Relaxed structures from a DFT study of interstitial C near the interface of SiO2 on 4H-SiC(11-20)

They can include metastable forms and reference structures, such as a clean host or a free molecule. Learned potentials proposed many of the starting structures, and made any amorphous part.

A periodic cell (C161H8O114Si212, charge -1, net moment 1 μB), relaxed in HSE06:
495
Lattice="10.6618 10.0772 0 -10.6618 10.0772 0 0.455 0.5969 26.1351" pbc="T T T"
C -2.56 12.183 0.544
C 8.1 12.181 0.545
C -4.25 9.513 0.629
C 6.414 9.51 0.633
Si -7.865 10.219 0.629
Si 2.797 10.218 0.63
C -7.839 12.142 0.598
C 2.83 12.142 0.587
Si 4.569 5.178 0.737
C -6.116 7.066 0.66
C 4.55 7.066 0.681
Si -4.322 7.612 0.674
Si 6.341 7.611 0.683
Si -2.547 10.28 0.733
Si 8.115 10.278 0.735
Si 4.571 15.253 0.727
Si 1.021 2.628 0.778
C 0.934 4.524 0.796
C -4.325 4.588 0.836
Si -0.74 5.345 0.802
C -0.615 7.213 0.753
C -9.588 9.505 0.758
C 1.073 9.505 0.756
Si 1.027 12.705 0.772
Si -4.332 12.798 0.783
Si 6.329 12.796 0.783
C 0.935 14.601 0.791
C -4.326 14.667 0.837
Si -0.741 15.422 0.802
C -0.615 17.29 0.756
Si 1.171 7.663 0.904
Si 1.17 17.74 0.903
Si -1.642 2.723 2.15
Si -1.641 12.8 2.147
Si 0.126 0.167 2.232
C -3.392 7.103 2.231
C 7.272 7.102 2.238
Si -1.616 7.767 2.242
C -6.99 9.61 2.201
C 3.672 9.611 2.204
C -1.648 9.654 2.243
C 9.015 9.653 2.245
Si -5.215 10.22 2.172
Si 0.125 10.243 2.229
Si 5.447 10.219 2.173
Si -6.967 12.737 2.194
Si 3.697 12.737 2.188
C 3.684 14.622 2.247
Si -1.615 17.844 2.247
C 0.118 2.051 2.274
C 3.683 4.544 2.256
C -1.635 4.615 2.283
Si -3.412 5.22 2.321
Si 1.911 5.157 2.302
Si -6.944 7.706 2.252
Si 3.719 7.706 2.262
C -5.202 12.108 2.269
C 0.121 12.128 2.267
C 5.46 12.108 2.269
C -1.634 14.692 2.283
Si 1.912 15.233 2.296
Si -3.412 15.296 2.323
C 1.983 7.027 2.386
C 1.984 17.104 2.383
C -4.306 9.615 3.733
C 6.357 9.614 3.733
C -7.869 12.134 3.748
C 2.794 12.134 3.743
C -2.528 12.164 3.728
C 8.133 12.164 3.732
Si 1.012 2.678 3.804
C -4.312 4.57 3.822
C 1.017 4.56 3.832
Si -0.75 5.212 3.816
Si 4.578 5.197 3.791
C -6.049 7.097 3.777
C -0.745 7.113 3.788
C 4.614 7.097 3.785
Si -4.282 7.731 3.77
Si 1.037 7.718 3.832
Si 6.381 7.73 3.775
C -9.634 9.608 3.771
C 1.027 9.608 3.769
Si -7.862 10.242 3.753
Si 2.8 10.242 3.751
Si -2.535 10.271 3.767
Si 8.127 10.271 3.77
Si -4.311 12.757 3.79
Si 1.013 12.755 3.798
Si 6.351 12.757 3.79
C -4.313 14.647 3.824
C 1.018 14.637 3.826
Si -0.749 15.289 3.815
Si 4.579 15.275 3.785
C -0.743 17.19 3.793
Si 1.038 17.795 3.831
Si 0.135 0.171 5.314
C 0.129 2.061 5.336
Si -1.644 2.695 5.302
C -1.641 4.582 5.339
C 3.689 4.575 5.326
Si -3.417 5.21 5.341
C -3.406 7.107 5.312
C 7.258 7.106 5.316
Si -6.96 7.726 5.309
Si -1.636 7.736 5.317
Si 3.703 7.725 5.312
C -6.972 9.615 5.295
C -1.647 9.627 5.304
C 3.691 9.615 5.291
C 9.016 9.628 5.307
Si -5.197 10.247 5.288
Si 0.134 10.247 5.311
Si 5.466 10.246 5.288
C -5.198 12.139 5.321
C 0.129 12.137 5.329
C 5.465 12.139 5.321
Si -6.977 12.762 5.297
Si -1.644 12.773 5.296
Si 3.686 12.762 5.293
C -1.641 14.66 5.337
C 3.689 14.653 5.319
Si -3.417 15.287 5.342
Si 1.916 15.282 5.342
Si -1.635 17.814 5.323
Si 1.916 5.205 5.35
C 1.926 7.101 5.355
C 1.925 17.178 5.353
C -6.073 7.107 6.84
C -0.743 7.112 6.848
C 4.591 7.105 6.842
Si -4.3 7.734 6.842
Si 6.364 7.733 6.845
C -4.308 9.623 6.831
C 6.356 9.622 6.83
Si -7.861 10.251 6.838
Si -2.533 10.257 6.842
Si 2.801 10.25 6.831
Si 8.131 10.257 6.846
C -7.865 12.145 6.838
C 2.798 12.145 6.831
C -2.534 12.15 6.839
C 8.129 12.15 6.848
Si 1.02 2.693 6.872
C -4.305 4.582 6.868
C 1.026 4.581 6.885
Si -0.748 5.216 6.867
Si 4.582 5.211 6.859
Si 1.033 7.732 6.873
C -9.638 9.623 6.853
C 1.024 9.621 6.85
Si -4.311 12.77 6.858
Si 1.02 12.768 6.864
Si 6.352 12.77 6.858
C -4.306 14.659 6.87
C 1.025 14.657 6.873
Si -0.748 15.293 6.865
Si 4.583 15.289 6.853
C -0.743 17.19 6.857
Si 1.032 17.811 6.872
C 0.131 2.078 8.416
Si -1.644 2.701 8.397
C -1.636 4.588 8.396
C 3.694 4.583 8.395
Si -3.411 5.219 8.396
Si 1.921 5.217 8.421
C -3.407 7.114 8.373
C 1.928 7.112 8.402
C 7.258 7.113 8.377
Si -6.964 7.735 8.373
Si -1.632 7.739 8.376
Si 3.702 7.733 8.373
C -6.974 9.624 8.375
C -1.645 9.629 8.377
C 3.691 9.622 8.362
C 9.02 9.631 8.384
Si -5.199 10.256 8.375
Si 0.132 10.257 8.391
Si 5.467 10.255 8.372
Si 10.796 10.262 8.394
C -5.2 12.15 8.394
C 0.129 12.151 8.404
C 5.464 12.15 8.394
Si -6.978 12.772 8.379
Si -1.645 12.777 8.386
Si 3.686 12.772 8.371
C -1.637 14.665 8.393
C 3.693 14.661 8.386
Si -3.412 15.295 8.398
Si 1.919 15.293 8.404
C 1.923 17.19 8.399
Si -1.632 17.818 8.389
C -4.298 4.591 9.93
Si -0.739 5.225 9.926
Si 4.589 5.217 9.93
C -6.069 7.112 9.893
C -0.732 7.117 9.895
C 4.603 7.109 9.89
Si -4.294 7.741 9.905
Si 1.04 7.74 9.934
Si 6.376 7.74 9.91
C -9.643 9.638 9.931
C -4.313 9.631 9.911
C 1.02 9.633 9.928
C 6.358 9.631 9.907
Si -7.866 10.259 9.916
Si -2.536 10.262 9.916
Si 2.798 10.254 9.897
Si 8.132 10.266 9.922
C 2.793 12.147 9.895
C -7.87 12.151 9.906
C -2.539 12.156 9.922
C 8.128 12.16 9.943
Si -4.313 12.779 9.937
Si 1.018 12.776 9.949
Si 6.352 12.78 9.938
C -4.297 14.667 9.934
C 1.03 14.665 9.938
Si -0.742 15.299 9.922
Si 4.587 15.295 9.921
C -0.736 17.198 9.921
Si 1.034 17.822 9.931
Si 1.019 2.708 9.964
C 1.037 4.595 9.969
C -3.38 7.124 11.426
C 7.293 7.122 11.434
Si -6.963 7.731 11.419
Si 3.718 7.729 11.416
Si -1.605 7.756 11.424
C -1.65 9.637 11.444
C 3.695 9.619 11.413
Si -5.215 10.272 11.448
Si 5.457 10.271 11.438
Si -6.986 12.776 11.437
Si 3.676 12.774 11.425
C 3.691 14.655 11.447
C 0.123 2.108 11.526
Si -1.648 2.722 11.489
C -1.621 4.6 11.457
C 3.704 4.58 11.468
Si -3.402 5.229 11.461
Si 1.937 5.231 11.52
C 1.945 7.122 11.463
C -6.981 9.622 11.45
C 9.018 9.657 11.46
Si 0.127 10.267 11.475
Si 10.793 10.285 11.475
C -5.21 12.162 11.476
C 0.116 12.167 11.506
C 5.457 12.162 11.477
Si -1.653 12.773 11.464
C -1.62 14.665 11.452
Si -3.392 15.3 11.461
Si 1.927 15.299 11.472
C 1.927 17.195 11.454
Si -1.604 17.839 11.461
C -6.027 7.056 12.881
C -0.685 7.141 12.916
C 4.67 7.057 12.881
Si -4.298 7.767 12.924
Si 6.402 7.768 12.944
Si 2.783 10.252 12.933
C -7.915 12.136 12.916
C 2.737 12.13 12.894
C -4.307 4.592 12.995
Si 4.625 5.177 13.002
Si -0.698 5.281 12.961
Si 1.09 7.764 13.018
C -9.657 9.641 13.003
C 1.016 9.637 13.005
C -4.357 9.651 12.975
C 6.339 9.664 12.961
Si -2.563 10.207 12.999
Si -7.891 10.256 12.987
Si 8.107 10.285 13.001
C -2.563 12.117 12.997
Si -4.315 12.773 13.034
Si 6.34 12.794 13.038
C -4.26 14.66 13.009
C 1.082 14.709 13.044
Si -0.707 15.323 12.965
Si 4.583 15.256 12.989
C -0.703 17.209 12.998
Si 1.077 17.841 13.008
Si 1.033 2.755 13.083
C 1.09 4.655 13.127
C 8.121 12.211 13.064
Si 1.016 12.805 13.061
Si -6.805 7.705 14.386
Si 3.865 7.712 14.369
C 3.75 9.563 14.385
Si -7.066 12.707 14.431
Si 3.568 12.692 14.418
Si -1.676 12.814 14.441
Si -1.63 2.89 14.533
C -1.654 4.839 14.515
Si -3.448 5.358 14.466
C -3.455 7.196 14.456
C 7.268 7.184 14.493
Si -1.641 7.573 14.471
C -6.946 9.546 14.48
C -1.651 9.483 14.474
C 8.993 9.582 14.469
Si 0.044 10.195 14.525
Si 5.466 10.248 14.534
Si 10.696 10.248 14.498
C 5.356 12.142 14.547
C -1.616 14.699 14.469
Si -3.364 15.399 14.491
C 2.076 17.304 14.526
Si -1.636 17.8 14.523
C 0.082 2.073 14.603
C 3.78 4.526 14.576
C 2.08 7.249 14.56
Si -5.214 10.243 14.569
C -5.286 12.137 14.559
C 0.062 12.108 14.596
C 3.721 14.594 14.573
Si 1.994 15.421 14.589
Si 2.057 5.357 14.7
C -1.108 5.96 15.429
H -2.145 9.85 15.381
H 8.508 9.961 15.376
O 3.049 9.687 15.635
H -7.751 12.2 15.633
H 2.871 12.216 15.625
O -5.912 7.296 15.725
O 4.759 7.32 15.709
O -4.266 5.045 15.843
O -7.603 9.499 15.787
O -4.465 9.493 15.825
O 6.207 9.502 15.799
O 5.497 12.786 15.838
O 0.967 15.153 15.816
O -0.955 17.013 15.839
O 0.565 19.569 15.843
Si -4.372 7.848 15.95
O 0.555 9.445 15.884
O -5.154 12.784 15.853
O -4.207 15.108 15.856
Si -0.64 15.404 15.903
O 0.457 2.372 15.983
Si 6.293 7.858 15.963
Si 1.898 8.542 15.981
O -2.201 12.431 15.96
O 0.336 12.521 15.978
Si -5.644 14.37 15.994
Si 4.976 14.359 15.981
Si 1.783 18.509 15.954
O 1.382 5.005 16.128
O 8.57 12.566 16.061
Si -0.006 5.551 16.841
Si -0.971 12.898 16.939
Si -0.783 2.724 17.025
O -1.05 14.518 17.205
O 1.647 17.719 17.345
O 4.389 4.602 17.432
O -3.703 7.492 17.386
O 6.929 7.518 17.415
O 2.191 7.958 17.401
O 4.331 14.621 17.422
O -0.637 4.23 17.559
O 0.194 6.736 17.86
O -0.899 1.83 18.343
O -0.978 12.172 18.341
Si 1.428 7.517 18.828
Si -3.544 8.09 18.901
Si 7.013 8.094 18.947
O -2.169 8.923 19.007
Si -6.133 14.34 19
Si 4.51 14.26 18.98
Si 1.62 17.854 18.953
O 5.593 8.835 19.133
O -4.909 8.936 19.099
O 8.409 8.937 19.066
O -7.487 8.038 19.308
O 0.517 8.807 19.323
O 4.053 12.753 19.255
O -6.709 12.873 19.263
O 0.458 18.926 19.313
O -4.566 14.351 19.376
O 6.063 14.39 19.378
O 3 7.809 19.567
O 3.549 10.296 19.628
O -6.93 10.426 19.602
O 1.322 16.507 19.81
Si -1.311 2.062 19.893
O 3.733 5.282 19.922
Si 4.15 8.837 19.908
Si -6.32 8.989 19.864
Si -1.345 12.168 19.911
O 3.632 15.27 19.859
O 1.258 6.287 19.968
Si -0.879 9.174 19.986
O 7.809 12.571 20.04
Si -0.959 19.267 20.03
O -3.492 7.038 20.121
O 7.157 7.034 20.154
Si 3.287 11.728 20.223
Si -7.362 11.801 20.243
O 1.725 12.121 20.248
O -2.896 12.509 20.152
O 1.705 1.904 20.287
O -0.961 10.719 20.439
O 9.623 10.707 20.553
Si 6.884 13.748 20.616
O -0.458 3.158 20.715
Si -3.787 13.746 20.655
Si 2.449 5.675 20.838
O -0.508 13.254 20.758
Si 2.4 15.756 20.772
Si 1.013 2.932 21.33
O -2.947 4.847 21.33
Si 0.98 13.054 21.325
O -2.931 14.921 21.337
O -1.017 8.412 21.4
O -6.09 8.644 21.425
O -0.994 18.438 21.408
O 1.841 4.294 21.463
O 4.529 8.607 21.478
O 1.67 14.503 21.461
Si -3.512 6.331 21.573
Si -3.515 16.398 21.603
O 5.863 13.225 21.73
O -6.923 11.837 21.794
O 3.74 11.803 21.773
O -4.83 13.29 21.777
O 2.997 16.679 21.968
O -5.037 6.343 22.14
O 3.017 6.5 22.126
O 5.644 6.325 22.197
Si -6.283 7.349 22.37
Si 4.378 7.315 22.426
O -2.603 6.991 22.737
Si 5.004 12.241 22.651
Si -5.663 12.273 22.68
O 0.992 2.256 22.821
Si -1.714 8.337 22.831
O 1.021 12.367 22.804
O -2.584 17.049 22.76
Si -1.705 18.396 22.846
O -4.775 10.991 23.033
O 5.886 10.966 23.039
O 7.976 9.549 23.182
O -2.702 9.558 23.186
O -6.298 7.852 23.906
O 4.421 7.841 23.957
O -0.564 8.261 23.982
Si -3.482 10.732 23.959
Si 7.183 10.718 23.959
O -2.587 12.086 23.968
O 8.069 12.079 23.968
O -6.141 12.972 24.045
O 4.522 12.98 24.001
O -0.548 18.335 23.987
O -0.626 3.748 24.079
O -0.621 13.828 24.075
Si 0.851 3.105 24.182
Si 0.861 13.196 24.176
O 2.209 3.998 24.38
O 2.221 14.089 24.37
O -3.068 4.54 24.469
O -3.067 14.62 24.47
Si -2.021 3.281 24.772
Si -2.016 13.365 24.774
Si 3.633 3.654 25.136
Si 3.648 13.724 25.118
Si -6.713 8.328 25.38
Si 3.96 8.328 25.401
Si -0.368 8.963 25.414
O -4.19 10.473 25.422
O 6.477 10.463 25.424
Si -0.366 19.04 25.421
Si -2.89 5.777 25.529
O -3.213 7.396 25.49
O 7.452 7.4 25.498
O 0.962 9.935 25.549
O -6.801 9.965 25.493
O 3.868 9.966 25.502
O 4.329 15.146 25.545
Si -2.891 15.857 25.53
O 4.316 5.074 25.56
O -1.515 10.1 25.554
O 9.146 10.097 25.555
O 0.767 12.516 25.648
O 0.961 20.014 25.552
O 0.754 2.435 25.661
O -1.283 5.634 25.705
O 2.471 7.729 25.731
O -1.283 15.711 25.704
O 2.464 17.805 25.723
H -4.65 12.963 25.752
H 6.009 12.96 25.752
H 1.913 5.519 26.06
H 1.913 15.596 26.054

A periodic cell (C161H8O114Si212, charge -2), relaxed in HSE06:
495
Lattice="10.6618 10.0772 0 -10.6618 10.0772 0 0.455 0.5969 26.1351" pbc="T T T"
C -2.559 12.181 0.544
C 8.101 12.18 0.545
C -4.249 9.511 0.63
C 6.416 9.509 0.633
Si -7.863 10.217 0.631
Si 2.798 10.216 0.63
C -7.836 12.139 0.599
C 2.831 12.14 0.587
Si 4.571 5.177 0.739
C -6.116 7.063 0.66
C 4.553 7.065 0.683
C -0.613 7.211 0.75
Si -4.322 7.61 0.674
Si 6.343 7.61 0.685
Si -2.546 10.278 0.733
Si 8.116 10.278 0.736
Si 4.571 15.25 0.726
Si 1.022 2.625 0.775
C 0.936 4.523 0.795
C -4.325 4.586 0.834
Si -0.739 5.343 0.801
C -9.586 9.504 0.761
C 1.073 9.503 0.754
Si 1.028 12.704 0.773
Si -4.331 12.796 0.785
Si 6.33 12.794 0.782
C 0.936 14.6 0.791
C -4.324 14.665 0.838
Si -0.739 15.421 0.803
C -0.615 17.29 0.757
Si 1.173 7.661 0.901
Si 1.17 17.739 0.907
Si -1.64 12.799 2.148
Si 0.126 0.167 2.234
Si -1.641 2.722 2.15
C -3.391 7.102 2.229
C 7.274 7.101 2.239
Si -1.614 7.765 2.24
C -6.988 9.608 2.201
C 3.673 9.609 2.203
C -1.647 9.652 2.242
C 9.016 9.653 2.246
Si -5.213 10.218 2.173
Si 0.126 10.242 2.229
Si 5.448 10.218 2.173
Si -6.966 12.736 2.195
Si 3.698 12.736 2.188
C 3.685 14.621 2.246
Si -1.614 17.843 2.249
C 0.12 2.05 2.273
C 3.684 4.543 2.256
C -1.634 4.614 2.281
Si -3.411 5.218 2.32
Si 1.912 5.155 2.302
Si -6.943 7.705 2.253
Si 3.72 7.705 2.263
C -5.201 12.107 2.269
C 0.122 12.127 2.267
C 5.461 12.107 2.268
C -1.633 14.691 2.282
Si 1.913 15.232 2.297
Si -3.41 15.296 2.325
C 1.984 7.026 2.384
C 1.985 17.102 2.384
C -4.305 9.614 3.732
C 6.358 9.614 3.732
C -7.869 12.133 3.748
C 2.794 12.134 3.742
C -2.528 12.163 3.727
C 8.134 12.163 3.731
Si 1.012 2.678 3.804
C -4.311 4.57 3.82
C 1.018 4.559 3.831
Si -0.749 5.211 3.815
Si 4.579 5.196 3.793
C -6.048 7.096 3.776
C -0.744 7.112 3.785
C 4.615 7.096 3.784
Si -4.281 7.73 3.77
Si 1.038 7.717 3.831
Si 6.381 7.729 3.776
C -9.633 9.608 3.771
C 1.028 9.607 3.767
Si -7.861 10.242 3.754
Si 2.801 10.241 3.752
Si -2.534 10.27 3.767
Si 8.128 10.271 3.771
Si -4.311 12.757 3.791
Si 1.013 12.754 3.799
Si 6.352 12.757 3.79
C -4.312 14.647 3.824
C 1.018 14.636 3.825
Si -0.749 15.289 3.816
Si 4.58 15.274 3.785
C -0.743 17.19 3.793
Si 1.038 17.795 3.833
Si 0.135 0.172 5.316
C 0.13 2.062 5.334
Si -1.643 2.696 5.303
C -1.641 4.582 5.335
C 3.689 4.575 5.325
Si -3.416 5.21 5.342
C -3.405 7.106 5.309
C 7.258 7.106 5.315
Si -6.96 7.726 5.31
Si -1.635 7.735 5.315
Si 3.703 7.725 5.314
C -6.972 9.615 5.293
C -1.647 9.627 5.301
C 3.691 9.615 5.29
C 9.016 9.628 5.306
Si -5.197 10.246 5.29
Si 0.134 10.246 5.312
Si 5.466 10.246 5.289
C -5.198 12.139 5.32
C 0.129 12.137 5.327
C 5.465 12.139 5.319
Si -6.977 12.762 5.299
Si -1.644 12.772 5.297
Si 3.687 12.762 5.293
C -1.641 14.66 5.336
C 3.69 14.653 5.318
Si -3.417 15.287 5.344
Si 1.916 15.282 5.343
Si -1.634 17.814 5.324
Si 1.916 5.205 5.352
C 1.926 7.101 5.353
C 1.926 17.178 5.352
C -6.073 7.107 6.838
C -0.742 7.113 6.84
C 4.591 7.106 6.841
Si -4.299 7.733 6.843
Si 6.364 7.734 6.847
C -4.309 9.623 6.829
C 1.024 9.621 6.848
C 6.357 9.622 6.829
Si -7.861 10.252 6.839
Si -2.533 10.257 6.842
Si 2.801 10.25 6.832
Si 8.131 10.258 6.848
C -7.865 12.146 6.837
C 2.798 12.145 6.83
C -2.535 12.151 6.837
C 8.13 12.151 6.845
Si 1.019 2.695 6.874
C -4.305 4.582 6.867
C 1.027 4.582 6.884
Si -0.748 5.216 6.868
Si 4.581 5.212 6.862
Si 1.033 7.732 6.874
C -9.638 9.624 6.852
Si -4.312 12.77 6.859
Si 1.02 12.768 6.865
Si 6.353 12.771 6.86
C -4.307 14.659 6.87
C 1.025 14.658 6.871
Si -0.748 15.294 6.866
Si 4.583 15.289 6.855
C -0.743 17.191 6.856
Si 1.032 17.812 6.873
C 0.131 2.08 8.415
Si -1.644 2.705 8.4
C -1.634 4.59 8.391
C 3.693 4.584 8.395
Si -3.409 5.219 8.4
Si 1.918 5.219 8.426
C -3.407 7.114 8.369
C 1.928 7.114 8.4
C 7.257 7.114 8.376
Si -6.964 7.736 8.373
Si -1.632 7.739 8.373
Si 3.701 7.734 8.375
C -6.975 9.625 8.373
C -1.646 9.63 8.373
C 3.692 9.623 8.36
C 9.02 9.632 8.382
Si -5.199 10.257 8.376
Si 0.131 10.256 8.392
Si 5.467 10.257 8.374
Si 10.796 10.265 8.395
C -5.201 12.151 8.392
C 0.129 12.151 8.402
C 5.465 12.151 8.392
Si -6.979 12.774 8.381
Si -1.646 12.777 8.387
Si 3.687 12.773 8.372
C -1.638 14.666 8.391
C 3.693 14.662 8.384
Si -3.413 15.296 8.4
Si 1.919 15.294 8.405
C 1.922 17.191 8.397
Si -1.633 17.82 8.39
C -4.297 4.593 9.931
Si -0.743 5.228 9.932
Si 4.585 5.218 9.934
C -6.07 7.113 9.888
C -0.733 7.12 9.881
C 4.602 7.11 9.89
Si -4.294 7.74 9.907
Si 1.037 7.738 9.938
Si 6.374 7.742 9.912
C -9.644 9.64 9.929
C -4.314 9.632 9.908
C 1.02 9.633 9.925
C 6.359 9.633 9.905
Si -7.867 10.261 9.917
Si -2.537 10.262 9.917
Si 2.797 10.254 9.897
Si 8.132 10.272 9.924
C 2.793 12.148 9.892
C -7.87 12.153 9.905
C -2.541 12.157 9.918
C 8.129 12.164 9.941
Si -4.315 12.779 9.938
Si 1.017 12.776 9.949
Si 6.354 12.784 9.941
C -4.299 14.668 9.933
C 1.029 14.666 9.935
Si -0.743 15.299 9.923
Si 4.59 15.296 9.923
C -0.737 17.199 9.919
Si 1.033 17.824 9.931
Si 1.018 2.713 9.968
C 1.037 4.598 9.97
C -3.383 7.126 11.42
C 7.292 7.123 11.433
Si -6.963 7.732 11.417
Si 3.714 7.729 11.419
Si -1.606 7.753 11.417
C -6.981 9.624 11.447
C -1.652 9.639 11.438
C 3.695 9.62 11.409
Si -5.213 10.271 11.449
Si 5.457 10.275 11.438
Si -6.987 12.779 11.44
Si 3.677 12.777 11.425
C -1.622 14.665 11.449
C 3.69 14.657 11.444
C 1.925 17.197 11.45
C 0.123 2.113 11.526
Si -1.646 2.739 11.494
C -1.615 4.611 11.454
C 3.702 4.582 11.469
Si -3.393 5.23 11.472
Si 1.931 5.233 11.535
C 1.944 7.124 11.466
C 9.018 9.659 11.457
Si 0.125 10.264 11.476
Si 10.792 10.291 11.476
C -5.211 12.162 11.473
C 0.115 12.167 11.501
C 5.458 12.165 11.476
Si -1.655 12.77 11.465
Si -3.394 15.3 11.463
Si 1.928 15.301 11.471
Si -1.606 17.842 11.461
C -6.028 7.058 12.873
C -0.694 7.143 12.89
C 4.669 7.059 12.882
Si -4.291 7.759 12.93
Si 6.399 7.77 12.943
Si 2.78 10.251 12.929
C -7.916 12.138 12.915
C 2.736 12.131 12.89
C -4.306 4.599 13.005
Si 4.62 5.178 13.009
Si -0.697 5.287 13.013
Si 1.073 7.757 13.027
C -9.658 9.642 13
C -4.357 9.649 12.972
C 1.016 9.638 13.001
C 6.341 9.666 12.957
Si -2.558 10.192 13.006
Si -7.893 10.261 12.985
Si 8.108 10.295 12.999
C -2.564 12.112 12.996
Si -4.316 12.772 13.033
Si 6.347 12.805 13.039
C -4.261 14.661 13.009
C 1.08 14.71 13.04
Si -0.708 15.324 12.963
Si 4.59 15.259 12.988
C -0.704 17.211 12.995
Si 1.076 17.844 13.004
Si 1.029 2.765 13.09
C 1.095 4.659 13.14
C 8.123 12.215 13.061
Si 1.016 12.805 13.057
Si -6.804 7.706 14.378
Si 3.86 7.715 14.371
C 3.755 9.568 14.377
Si -7.068 12.716 14.43
Si 3.569 12.695 14.414
Si -1.677 12.813 14.437
Si -1.628 2.918 14.533
C -1.656 4.823 14.521
Si -3.421 5.352 14.503
C -3.449 7.192 14.454
C 7.268 7.186 14.492
Si -1.605 7.521 14.505
C -6.948 9.548 14.474
C -1.646 9.463 14.474
C 8.992 9.584 14.464
Si 0.037 10.194 14.52
Si 5.468 10.254 14.527
Si 10.694 10.255 14.496
C 5.357 12.147 14.542
C -1.619 14.7 14.467
Si -3.368 15.4 14.491
C 2.075 17.305 14.518
Si -1.637 17.805 14.52
C 0.084 2.072 14.602
C 3.779 4.532 14.578
C 2.081 7.262 14.572
Si -5.214 10.242 14.565
C -5.287 12.137 14.556
C 0.06 12.111 14.587
C 3.718 14.597 14.569
Si 1.995 15.423 14.583
Si 2.029 5.364 14.731
C -1.039 5.986 15.408
H -2.137 9.833 15.381
H 8.51 9.969 15.37
O 3.055 9.704 15.623
H -7.749 12.202 15.631
H 2.871 12.22 15.619
O -5.92 7.3 15.717
O 4.761 7.327 15.711
O -7.608 9.504 15.779
O -4.469 9.491 15.819
O 6.209 9.508 15.794
O -5.148 12.784 15.849
O 5.498 12.793 15.832
O 0.966 15.158 15.811
O -0.958 17.014 15.836
O 0.56 19.561 15.838
O -4.282 5.065 15.867
Si -4.371 7.841 15.938
O 0.562 9.478 15.888
O -4.208 15.111 15.859
Si -0.64 15.407 15.897
Si 1.783 18.51 15.945
O 0.47 2.358 15.98
Si 6.293 7.865 15.959
Si 1.898 8.565 15.983
O -2.198 12.434 15.96
O 0.34 12.527 15.968
Si -5.647 14.37 15.991
Si 4.973 14.365 15.979
O 8.588 12.563 16.063
O 1.458 4.986 16.191
Si -0.001 5.57 16.791
Si -0.964 12.9 16.93
Si -0.765 2.742 17.02
O -1.046 14.52 17.202
O 1.654 17.718 17.337
O 4.398 4.585 17.441
O -3.76 7.509 17.407
O 6.933 7.53 17.414
O 2.207 8.051 17.427
O 4.306 14.601 17.42
O -0.59 4.234 17.559
O 0.26 6.725 17.854
O -0.894 1.838 18.34
O -0.959 12.175 18.335
Si 1.43 7.52 18.82
Si -3.57 8.115 18.905
Si 7.03 8.106 18.943
Si 1.644 17.836 18.944
O -2.171 8.909 19.004
Si 4.501 14.224 18.97
Si -6.141 14.311 19.004
O 5.614 8.855 19.142
O 8.436 8.935 19.058
O -4.91 9.008 19.132
O 4.06 12.708 19.238
O -6.57 12.784 19.247
O -7.449 7.976 19.29
O 0.526 8.822 19.329
O 0.493 18.917 19.325
O -4.586 14.43 19.421
O 6.052 14.366 19.368
O 3.05 7.741 19.556
O 3.512 10.256 19.637
O -7.064 10.371 19.649
O 1.33 16.489 19.799
Si -1.31 2.061 19.884
O 3.621 5.159 19.928
Si 4.161 8.814 19.901
Si -6.336 8.981 19.872
Si -1.354 12.17 19.896
O 3.621 15.211 19.874
O 1.223 6.352 20.028
Si -0.88 9.172 19.977
O 7.804 12.552 20.046
Si -0.932 19.267 20.022
O -3.541 7.063 20.13
O -2.904 12.543 20.108
O 7.177 7.049 20.156
Si 3.283 11.702 20.216
Si -7.35 11.808 20.237
O 1.738 2.039 20.258
O 1.726 12.118 20.252
O -0.994 10.718 20.43
O 9.65 10.706 20.543
Si 6.883 13.74 20.606
O -0.484 3.157 20.731
Si -3.783 13.771 20.655
O -0.517 13.24 20.765
Si 2.395 15.733 20.772
Si 2.405 5.692 20.864
Si 0.993 2.977 21.343
O -2.956 4.853 21.306
Si 0.972 13.043 21.328
O -2.909 14.93 21.343
O -1.019 8.417 21.398
O -6.102 8.628 21.432
O -0.979 18.442 21.405
O 4.541 8.606 21.477
O 1.646 14.499 21.474
O 1.739 4.37 21.559
Si -3.526 6.332 21.567
Si -3.496 16.407 21.6
O 5.867 13.227 21.735
O -6.911 11.848 21.791
O 3.749 11.788 21.763
O -4.801 13.289 21.791
O 2.992 16.66 21.966
O 3.041 6.498 22.134
O -5.043 6.327 22.157
O 5.663 6.328 22.193
Si -6.291 7.332 22.373
Si 4.396 7.316 22.426
Si 5.006 12.236 22.645
O -2.609 6.988 22.73
Si -5.653 12.276 22.679
O 0.994 2.248 22.815
Si -1.717 8.332 22.826
O 1.02 12.355 22.808
O -2.57 17.056 22.762
Si -1.692 18.404 22.841
O -4.776 10.986 23.035
O 5.891 10.964 23.039
O -2.704 9.553 23.191
O 7.987 9.555 23.179
O -6.309 7.842 23.909
O 4.439 7.842 23.959
O -0.568 8.256 23.98
Si -3.483 10.728 23.959
Si 7.188 10.718 23.957
O -2.588 12.083 23.97
O 8.073 12.079 23.97
O -6.132 12.972 24.047
O 4.517 12.971 23.997
O -0.537 18.34 23.987
O -0.62 3.745 24.08
O -0.62 13.823 24.076
Si 0.857 3.098 24.177
Si 0.862 13.19 24.177
O 2.215 3.989 24.384
O 2.221 14.084 24.37
O -3.064 4.538 24.468
O -3.064 14.618 24.472
Si -2.015 3.281 24.773
Si -2.015 13.361 24.775
Si 3.639 3.649 25.138
Si 3.649 13.719 25.116
Si -6.716 8.324 25.381
Si 3.967 8.327 25.4
Si -0.368 8.96 25.411
O -4.19 10.472 25.424
O 6.482 10.46 25.422
Si -0.363 19.041 25.422
Si -2.889 5.775 25.527
O -3.214 7.394 25.489
O 7.454 7.398 25.499
O 0.962 9.932 25.546
O -6.801 9.961 25.494
O 3.871 9.965 25.502
O 4.33 15.141 25.544
Si -2.889 15.855 25.531
O 4.318 5.072 25.562
O -1.513 10.098 25.554
O 9.149 10.097 25.557
O 0.965 20.013 25.554
O 0.757 2.431 25.659
O -1.282 5.633 25.703
O 2.476 7.729 25.728
O 0.767 12.513 25.65
O -1.28 15.711 25.704
O 2.461 17.802 25.727
H -4.649 12.961 25.754
H 6.011 12.958 25.75
H 1.914 5.517 26.058
H 1.914 15.595 26.054
